Relaxed structures from a DFT study of these cases:
- RuO4 adsorbed on a full inhibitor layer of butanoic acid (bound by nPrCOOH → C4H7O2* + ½ H2; 6.1 per nm²) on bare Cu(111)
- the reaction [C4H6O2]H* + RuO4 → [C4H6O2]ORuO2(OH)* at a full inhibitor layer of butanoic acid (bound by nPrCOOH → C4H7O2* + ½ H2; 6.1 per nm²) on bare Cu(111)
- the reaction RuO4 → RuO4* (between the inhibitors) at a full inhibitor layer of butanoic acid (bound by nPrCOOH → C4H7O2* + ½ H2; 6.1 per nm²) on bare Cu(111)
- RuO4 adsorbed on a full inhibitor layer of butanoic acid (bound by nPrCOOH → C4H7O2* + ½ H2; 6.1 per nm²), less one molecule per cell, on bare Cu(111)
- the reaction RuO4 → RuO3* + O* at a full inhibitor layer of butanoic acid (bound by nPrCOOH → C4H7O2* + ½ H2; 6.1 per nm²), less one molecule per cell, on bare Cu(111)
- the reaction RuO4 → RuO4* (between the inhibitors) at a full inhibitor layer of butanoic acid (bound by nPrCOOH → C4H7O2* + ½ H2; 6.1 per nm²), less one molecule per cell, on bare Cu(111)

They can include metastable forms and reference structures, such as a clean host or a free molecule. Learned potentials proposed many of the starting structures, and made any amorphous part.

A slab (C32Cu108H56O20Ru, net moment 1 μB), relaxed in r2SCAN+rVV10 with the first 54 atoms held:
217
Lattice="13.0813 0 0 -6.5407 11.3288 0 0 0 27.5" pbc="T T F"
Cu 2.907 0 6
Cu 7.267 0 6
Cu 11.628 0 6
Cu 0.727 1.259 6
Cu 5.087 1.259 6
Cu 9.448 1.259 6
Cu -1.454 2.518 6
Cu 2.907 2.518 6
Cu 7.267 2.518 6
Cu 0.727 3.776 6
Cu 5.087 3.776 6
Cu 9.448 3.776 6
Cu -1.454 5.035 6
Cu 2.907 5.035 6
Cu 7.267 5.035 6
Cu -3.634 6.294 6
Cu 0.727 6.294 6
Cu 5.087 6.294 6
Cu -1.454 7.553 6
Cu 2.907 7.553 6
Cu 7.267 7.553 6
Cu -3.634 8.811 6
Cu 0.727 8.811 6
Cu 5.087 8.811 6
Cu -5.814 10.07 6
Cu -1.453 10.07 6
Cu 2.907 10.07 6
Cu 1.454 0 8.055
Cu 5.814 0 8.055
Cu 10.174 0 8.055
Cu -0.727 1.259 8.055
Cu 3.634 1.259 8.055
Cu 7.994 1.259 8.055
Cu 1.454 2.518 8.055
Cu 5.814 2.518 8.055
Cu 10.174 2.518 8.055
Cu -0.727 3.776 8.055
Cu 3.634 3.776 8.055
Cu 7.994 3.776 8.055
Cu -2.907 5.035 8.055
Cu 1.454 5.035 8.055
Cu 5.814 5.035 8.055
Cu -0.727 6.294 8.055
Cu 3.634 6.294 8.055
Cu 7.994 6.294 8.055
Cu -2.907 7.553 8.055
Cu 1.454 7.553 8.055
Cu 5.814 7.553 8.055
Cu -5.087 8.811 8.055
Cu -0.727 8.811 8.055
Cu 3.634 8.811 8.055
Cu -2.907 10.07 8.055
Cu 1.454 10.07 8.055
Cu 5.814 10.07 8.055
Cu 2.158 1.246 10.072
Cu 10.887 1.259 10.056
Cu -0.029 2.517 10.101
Cu 4.375 2.49 10.121
Cu 8.694 2.503 10.084
Cu 2.177 3.744 10.081
Cu 6.533 3.763 10.137
Cu 10.897 3.767 10.111
Cu -0.025 5.042 10.138
Cu 4.33 5.002 10.086
Cu 8.693 5.033 10.125
Cu -2.189 6.284 10.138
Cu 2.158 6.284 10.129
Cu 6.545 6.278 10.093
Cu 4.348 7.54 10.104
Cu 8.716 7.548 10.14
Cu -2.168 8.779 10.098
Cu 2.168 8.797 10.14
Cu 6.527 8.803 10.103
Cu 4.337 10.015 10.062
Cu -4.349 10.055 10.103
Cu -6.526 11.303 10.054
Cu -2.169 11.315 10.094
Cu 2.168 11.304 10.126
Cu 6.538 1.233 10.151
Cu -0.002 7.538 10.173
Cu 0.013 10.058 10.165
Cu 5.114 11.256 11.939
Cu 5.056 6.242 12.037
Cu 2.891 0.016 12.077
Cu 0.69 1.227 12.085
Cu 9.425 1.247 12.075
Cu 2.895 2.465 12.085
Cu 0.706 3.73 12.08
Cu 5.04 3.755 12.136
Cu 9.418 3.768 12.08
Cu 2.879 4.99 12.128
Cu 2.936 7.499 12.148
Cu 7.244 7.555 12.134
Cu -3.621 8.804 12.134
Cu -5.768 10.066 12.123
Cu -1.448 10.066 12.103
Cu 5.13 1.221 12.198
Cu 7.27 2.524 12.152
Cu 11.608 2.515 12.193
Cu -1.49 5.002 12.189
Cu 7.225 5.047 12.209
Cu 0.704 6.276 12.233
Cu 9.409 6.3 12.158
Cu -1.447 7.52 12.196
Cu 0.768 8.802 12.212
Cu 5.094 8.761 12.191
Cu 2.942 10.063 12.191
Cu 0.756 11.302 12.254
O 4.352 10.543 13.575
O 2.729 1.209 13.748
O -0.196 1.676 13.729
O 10.279 1.857 13.68
O 1.889 4.107 13.75
O -2.701 9.611 13.792
O 6.262 8.039 13.896
O 7.458 2.473 14.08
O 4.877 4.032 14.061
O -1.908 4.736 14.105
O 6.798 5.189 14.136
O 9.397 6.104 14.085
O 3.057 7.646 14.091
O 1.128 8.798 14.136
O 7.207 10.052 14.125
O 7.609 0.238 14.202
O 4.905 1.12 14.213
O 0.712 5.934 14.247
O -1.484 7.783 14.192
Ru 11.517 0.736 14.557
C 3.715 1.208 14.573
C 1.23 4.855 14.578
C -2.003 8.846 14.571
C 6.702 9.007 14.608
C 7.622 1.391 14.713
C 5.828 4.6 14.677
C -2.889 5.307 14.659
C 2.114 8.248 14.691
H 1.232 1.3 15.809
H 0.465 3.402 15.844
H -0.896 10.025 15.839
H 7.74 6.977 15.948
C 3.363 1.355 16.026
H 10.093 2.903 15.971
C 1.089 4.297 15.965
H 3.692 5.269 16.044
C -1.768 9.368 15.957
H 4.069 9.471 15.962
C 9.911 5.013 16.11
C 6.668 8.827 16.096
H 2.662 10.476 16.125
H -4.587 11.075 16.067
O 11.446 0.693 16.243
C 7.888 1.528 16.193
H 3.405 2.433 16.227
C 5.722 4.594 16.181
H 8.824 5.041 16.229
H -4.314 8.367 16.197
C 2.243 8.376 16.183
H -2.606 10.01 16.237
H 2.067 3.921 16.274
C 1.999 0.789 16.393
H 8.945 1.29 16.353
H 4.83 6.535 16.404
H 5.725 8.354 16.373
H 7.756 2.578 16.457
H 5.524 3.562 16.491
H -1.525 3.682 16.469
C 7.823 7.91 16.51
C 3.134 9.572 16.513
H 4.155 0.906 16.627
C 10.476 3.698 16.607
H 6.666 4.914 16.625
C 4.578 5.498 16.642
H 2.698 7.465 16.576
H -0.726 7.635 16.633
H 1.254 8.504 16.626
H 6.731 9.799 16.589
H -0.486 5.548 16.669
H -2.778 5.853 16.693
H 5.991 0.754 16.818
H 0.754 10.923 16.899
C 0.506 5.237 17
H 1.107 6.147 17.044
C -1.501 8.305 17.007
C 7.041 0.639 17.09
H -2.402 7.701 17.13
C 1.717 0.898 17.882
C 7.827 7.659 18.01
C 3.407 9.693 18.002
H 0.716 0.531 18.119
C 10.127 3.445 18.064
C 4.279 5.339 18.124
H 1.775 1.936 18.22
H 9.044 3.447 18.22
H 4.011 10.577 18.214
H 8.628 6.975 18.298
H 6.88 7.215 18.331
H -0.166 9.434 18.298
H 10.509 2.477 18.396
H -0.131 3.665 18.358
H 3.976 4.312 18.351
C 0.441 4.595 18.378
H 3.474 6.003 18.447
H 3.947 8.816 18.373
C -1.112 8.893 18.356
H 2.439 0.322 18.469
C 7.239 0.978 18.56
H 7.96 8.589 18.568
H 2.476 9.769 18.572
H 10.55 4.217 18.712
H 1.442 4.358 18.747
H 5.159 5.56 18.734
H -1.87 9.595 18.715
H 8.289 0.885 18.848
H 6.933 2.007 18.766
H -0.029 5.261 19.105
H -1.001 8.11 19.109
H 6.652 0.322 19.206

A slab (C32Cu108H56O20Ru, net moment 1.3 μB), relaxed in r2SCAN+rVV10 with the first 54 atoms held:
217
Lattice="13.0813 0 0 -6.5407 11.3288 0 0 0 27.5" pbc="T T F"
Cu 2.907 0 6
Cu 7.267 0 6
Cu 11.628 0 6
Cu 0.727 1.259 6
Cu 5.087 1.259 6
Cu 9.448 1.259 6
Cu -1.454 2.518 6
Cu 2.907 2.518 6
Cu 7.267 2.518 6
Cu 0.727 3.776 6
Cu 5.087 3.776 6
Cu 9.448 3.776 6
Cu -1.454 5.035 6
Cu 2.907 5.035 6
Cu 7.267 5.035 6
Cu -3.634 6.294 6
Cu 0.727 6.294 6
Cu 5.087 6.294 6
Cu -1.454 7.553 6
Cu 2.907 7.553 6
Cu 7.267 7.553 6
Cu -3.634 8.811 6
Cu 0.727 8.811 6
Cu 5.087 8.811 6
Cu -5.814 10.07 6
Cu -1.453 10.07 6
Cu 2.907 10.07 6
Cu 1.454 0 8.055
Cu 5.814 0 8.055
Cu 10.174 0 8.055
Cu -0.727 1.259 8.055
Cu 3.634 1.259 8.055
Cu 7.994 1.259 8.055
Cu 1.454 2.518 8.055
Cu 5.814 2.518 8.055
Cu 10.174 2.518 8.055
Cu -0.727 3.776 8.055
Cu 3.634 3.776 8.055
Cu 7.994 3.776 8.055
Cu -2.907 5.035 8.055
Cu 1.454 5.035 8.055
Cu 5.814 5.035 8.055
Cu -0.727 6.294 8.055
Cu 3.634 6.294 8.055
Cu 7.994 6.294 8.055
Cu -2.907 7.553 8.055
Cu 1.454 7.553 8.055
Cu 5.814 7.553 8.055
Cu -5.087 8.811 8.055
Cu -0.727 8.811 8.055
Cu 3.634 8.811 8.055
Cu -2.907 10.07 8.055
Cu 1.454 10.07 8.055
Cu 5.814 10.07 8.055
Cu 10.882 1.207 10.042
Cu -0.003 2.517 10.048
Cu 10.873 3.813 10.05
Cu 2.156 1.248 10.085
Cu 6.534 1.238 10.133
Cu 4.369 2.497 10.125
Cu 8.714 2.5 10.098
Cu 2.17 3.758 10.108
Cu 6.539 3.766 10.126
Cu -0.024 5.033 10.147
Cu 4.331 4.999 10.1
Cu -2.19 6.304 10.14
Cu 2.161 6.271 10.133
Cu 6.55 6.285 10.103
Cu 4.348 7.533 10.095
Cu 8.715 7.549 10.14
Cu -2.172 8.783 10.1
Cu 2.159 8.772 10.11
Cu 6.536 8.8 10.103
Cu 4.361 10.049 10.088
Cu -4.357 10.067 10.104
Cu -2.173 11.319 10.095
Cu 2.154 11.302 10.105
Cu 6.538 11.318 10.126
Cu 8.697 5.028 10.152
Cu -0.006 7.53 10.178
Cu 0.013 10.048 10.167
Cu 11.579 2.52 11.905
Cu 5.078 6.25 12.048
Cu 2.882 0.042 12.09
Cu 9.441 1.181 12.109
Cu 2.891 2.494 12.105
Cu 7.277 2.508 12.124
Cu 0.682 3.741 12.128
Cu 9.428 3.748 12.144
Cu 5.071 3.754 12.137
Cu 2.93 7.463 12.149
Cu -3.62 8.812 12.129
Cu 2.873 10.036 12.098
Cu -5.765 10.09 12.14
Cu -1.446 10.069 12.099
Cu 5.136 1.216 12.18
Cu 0.648 1.267 12.159
Cu -1.505 5.026 12.174
Cu 2.89 4.974 12.162
Cu 7.248 5.043 12.198
Cu 0.708 6.24 12.23
Cu 9.414 6.312 12.17
Cu -1.441 7.529 12.216
Cu 7.24 7.568 12.156
Cu 5.093 8.739 12.153
Cu 0.755 8.767 12.225
Cu 0.747 11.291 12.228
Cu 5.128 11.302 12.224
O 4.291 9.994 13.29
O 10.32 2.276 13.484
O 0.22 2.565 13.654
O 2.795 1.256 13.754
O -2.666 9.646 13.755
O 7.542 2.48 14.042
O 2.435 4.454 14.001
O 6.664 7.931 14.011
O 7.752 0.255 14.147
O 5.065 3.902 14.065
O -1.866 4.818 14.096
O 6.912 5.167 14.121
O 9.44 6.183 14.102
O 3.02 7.501 14.096
O 1.193 8.806 14.133
O -5.643 10.029 14.099
O 4.972 1.085 14.195
O 0.696 5.854 14.173
O -1.44 7.841 14.218
Ru 11.887 1.538 14.27
C 3.794 1.245 14.568
C 1.491 5.007 14.649
C -1.985 8.897 14.57
C 7.005 8.978 14.643
C 7.754 1.405 14.667
C 5.979 4.527 14.671
C -2.843 5.377 14.661
C 2.177 8.237 14.684
O 11.923 0.59 15.662
H 4.246 9.556 15.68
H 1.343 1.602 15.823
H -1.075 10.23 15.85
H 2.867 10.583 15.819
C 3.466 1.477 16.013
H 10.325 2.955 16.023
H 0.725 3.62 15.984
H 3.94 5.474 15.985
C -1.832 9.442 15.959
C 8.062 1.547 16.136
C 1.31 4.545 16.072
C 9.958 5.052 16.107
C 2.425 8.513 16.142
C 6.934 8.904 16.143
H -4.615 11.322 16.066
H 3.575 2.56 16.155
C 5.87 4.555 16.173
H 8.871 4.974 16.193
H 7.634 6.885 16.193
H -2.762 9.949 16.233
H 9.114 1.275 16.281
H 5.221 6.597 16.346
H -4.172 8.06 16.274
C 3.351 9.721 16.279
C 2.067 1.024 16.397
H 7.962 2.602 16.391
H 5.916 8.623 16.422
H 5.554 3.564 16.51
H -1.367 3.882 16.511
H 2.283 4.246 16.466
H 4.23 1.002 16.631
C 10.634 3.802 16.638
H 6.84 4.781 16.619
C 4.837 5.604 16.596
H -0.371 5.751 16.595
H 2.9 7.637 16.59
C 7.907 7.839 16.65
H -0.518 7.912 16.635
H 1.476 8.707 16.648
H 7.136 9.885 16.571
H -2.84 5.927 16.702
H 6.148 0.817 16.754
H 0.896 10.969 16.886
C 7.193 0.693 17.047
C 0.613 5.516 17.004
H 1.163 6.457 17.027
C -1.403 8.43 17.002
H -2.181 7.67 17.103
C 3.707 9.996 17.73
H 4.34 10.882 17.811
C 1.799 1.158 17.886
H 0.776 0.857 18.124
C 10.287 3.549 18.096
C 4.504 5.506 18.077
H 1.929 2.19 18.222
H 9.206 3.46 18.235
C 7.92 7.748 18.166
H 4.253 9.154 18.169
H 4.07 4.53 18.314
H -0.299 9.753 18.32
H 2.812 10.153 18.339
H -0.01 3.995 18.427
C 0.504 4.959 18.417
H 3.786 6.271 18.381
C -1.14 9.06 18.362
H 2.48 0.534 18.473
C 7.368 1.081 18.508
H 10.745 2.626 18.46
H 8.587 6.955 18.514
H 6.919 7.537 18.554
H -4.829 8.688 18.617
H 7.062 2.119 18.67
H -2.448 4.369 18.731
H 5.398 5.623 18.694
H -2.012 9.617 18.716
H 8.412 0.994 18.818
H 1.494 4.807 18.854
H -0.046 5.638 19.072
H -0.907 8.299 19.11
H 6.767 0.454 19.168
